Relaxed structures: HfP2O6F2

In HfP2O6F2, a fraction x of the F atoms was replaced by Cl. Every composition used one cell of 11 atoms with 2 of these sites, and the atoms and the lattice relaxed.

HfP2O6F2 (P-3m1), relaxed in SCAN+rVV10 (VASP):
{"group": "P-3m1", "cell": {"a": 5.399, "c": 5.716}, "sites": [["F", "2d", "1/3", "2/3", 0.5441], ["Hf", "1a", 0, 0, 0], ["O", "6i", 0.1785, 0.357, 0.2033], ["P", "2d", "1/3", "2/3", 0.2728]]}

HfP2O6ClF (P3m1), relaxed in rev-vdW-DF2 (VASP) (doubtful: two programs disagree under rev-vdW-DF2):
{"group": "P3m1", "cell": {"a": 5.452, "c": 6.752}, "sites": [["Cl", "1b", "1/3", "2/3", 0.5278], ["F", "1c", "2/3", "1/3", 0.527], ["Hf", "1a", 0, 0, 0.9944], ["O", "3d", 0.1787, 0.3575, 0.1668], ["O", "3d", 0.357, 0.1785, 0.82], ["P", "1b", "1/3", "2/3", 0.2315], ["P", "1c", "2/3", "1/3", 0.7589]]}

HfP2O6ClF (P3m1), relaxed in r2SCAN+D3(BJ) (VASP) (doubtful: two programs disagree under rev-vdW-DF2):
{"group": "P3m1", "cell": {"a": 5.415, "c": 6.686}, "sites": [["Cl", "1b", "1/3", "2/3", 0.5288], ["F", "1c", "2/3", "1/3", 0.5265], ["Hf", "1a", 0, 0, 0.9941], ["O", "3d", 0.1791, 0.3583, 0.1674], ["O", "3d", 0.3579, 0.1789, 0.8196], ["P", "1b", "1/3", "2/3", 0.2318], ["P", "1c", "2/3", "1/3", 0.758]]}

HfP2O6ClF (P3m1), relaxed in SCAN+rVV10 (VASP):
{"group": "P3m1", "cell": {"a": 5.403, "c": 6.681}, "sites": [["Cl", "1b", "1/3", "2/3", 0.5286], ["F", "1c", "2/3", "1/3", 0.527], ["Hf", "1a", 0, 0, 0.9941], ["O", "3d", 0.1789, 0.3578, 0.1669], ["O", "3d", 0.3575, 0.1787, 0.8199], ["P", "1b", "1/3", "2/3", 0.2314], ["P", "1c", "2/3", "1/3", 0.7584]]}

HfP2O6Cl2 (P-3m1), relaxed in rev-vdW-DF2 (VASP):
{"group": "P-3m1", "cell": {"a": 5.497, "c": 6.667}, "sites": [["Cl", "2d", "1/3", "2/3", 0.5387], ["Hf", "1a", 0, 0, 0], ["O", "6i", 0.1797, 0.3593, 0.1721], ["P", "2d", "1/3", "2/3", 0.2376]]}

HfP2O6Cl2 (P-3m1), relaxed in r2SCAN+D3(BJ) (VASP):
{"group": "P-3m1", "cell": {"a": 5.463, "c": 6.613}, "sites": [["Cl", "2d", "1/3", "2/3", 0.5385], ["Hf", "1a", 0, 0, 0], ["O", "6i", 0.1802, 0.3603, 0.1721], ["P", "2d", "1/3", "2/3", 0.2375]]}

HfP2O6Cl2 (P-3m1), relaxed in SCAN+rVV10 (VASP):
{"group": "P-3m1", "cell": {"a": 5.452, "c": 6.571}, "sites": [["Cl", "2d", "1/3", "2/3", 0.5415], ["Hf", "1a", 0, 0, 0], ["O", "6i", 0.18, 0.3599, 0.1726], ["P", "2d", "1/3", "2/3", 0.2385]]}

HfP2O6Cl2 (P-3m1), relaxed in vdW-DF-C09 (SIESTA) (doubtful: it relaxed to a cell whose proportions differ from the given one's by over 8%):
{"group": "P-3m1", "cell": {"a": 5.49, "c": 6.389}, "sites": [["Cl", "2d", "1/3", "2/3", 0.5649], ["Hf", "1a", 0, 0, 0], ["O", "6i", 0.1781, 0.3562, 0.1802], ["P", "2d", "1/3", "2/3", 0.249]]}
